Relaxed structures: La2SSe2

In La2SSe2, a fraction x of the S atoms was replaced by O. Every composition used one cell of 10 atoms with 2 of these sites, and the atoms and the lattice relaxed.

La2SSe2 (Cmcm), relaxed in PBEsol (VASP):
{"group": "Cmcm", "cell": {"a": 4.169, "b": 13.714, "c": 9.67}, "sites": [["La", "4a", 0, 0, 0], ["La", "4c", 0, 0.2619, 0.75], ["S", "4c", 0, 0.1002, 0.25], ["Se", "8f", 0, 0.3517, 0.0662]]}

La2SSe2 (Cmcm), relaxed in LDA (Quantum ESPRESSO):
{"group": "Cmcm", "cell": {"a": 4.138, "b": 13.618, "c": 9.589}, "sites": [["La", "4a", 0, 0, 0], ["La", "4c", 0, 0.2614, 0.75], ["S", "4c", 0, 0.1003, 0.25], ["Se", "8f", 0, 0.3515, 0.0662]]}

La2SSe2 (Cmcm), relaxed in r2SCAN (VASP):
{"group": "Cmcm", "cell": {"a": 4.218, "b": 13.878, "c": 9.85}, "sites": [["La", "4a", 0, 0, 0], ["La", "4c", 0, 0.2622, 0.75], ["S", "4c", 0, 0.0994, 0.25], ["Se", "8f", 0, 0.3527, 0.0664]]}

La4SOSe4 (Amm2), relaxed in LDA (Quantum ESPRESSO):
{"group": "Amm2", "cell": {"a": 9.212, "b": 4.094, "c": 13.214}, "sites": [["La", "2a", 0, 0, 0.7286], ["La", "2b", 0.5, 0, 0.284], ["La", "4c", 0.279, 0, 0.9956], ["O", "2b", 0.5, 0, 0.8987], ["S", "2a", 0, 0, 0.0841], ["Se", "4c", 0.1833, 0, 0.3539], ["Se", "4c", 0.3216, 0, 0.6529]]}

La2OSe2 (Cmcm), unstable to distortion according to a learned potential, relaxed in LDA (Quantum ESPRESSO):
{"group": "Cmcm", "cell": {"a": 4.037, "b": 12.952, "c": 8.935}, "sites": [["La", "4a", 0, 0, 0], ["La", "4c", 0, 0.295, 0.75], ["O", "4c", 0, 0.095, 0.25], ["Se", "8f", 0, 0.3499, 0.075]]}

La2OSe2 (Cmcm), unstable to distortion according to a learned potential, relaxed in r2SCAN (VASP):
{"group": "Cmcm", "cell": {"a": 4.116, "b": 13.279, "c": 9.12}, "sites": [["La", "4a", 0, 0, 0], ["La", "4c", 0, 0.2962, 0.75], ["O", "4c", 0, 0.0962, 0.25], ["Se", "8f", 0, 0.3517, 0.0722]]}
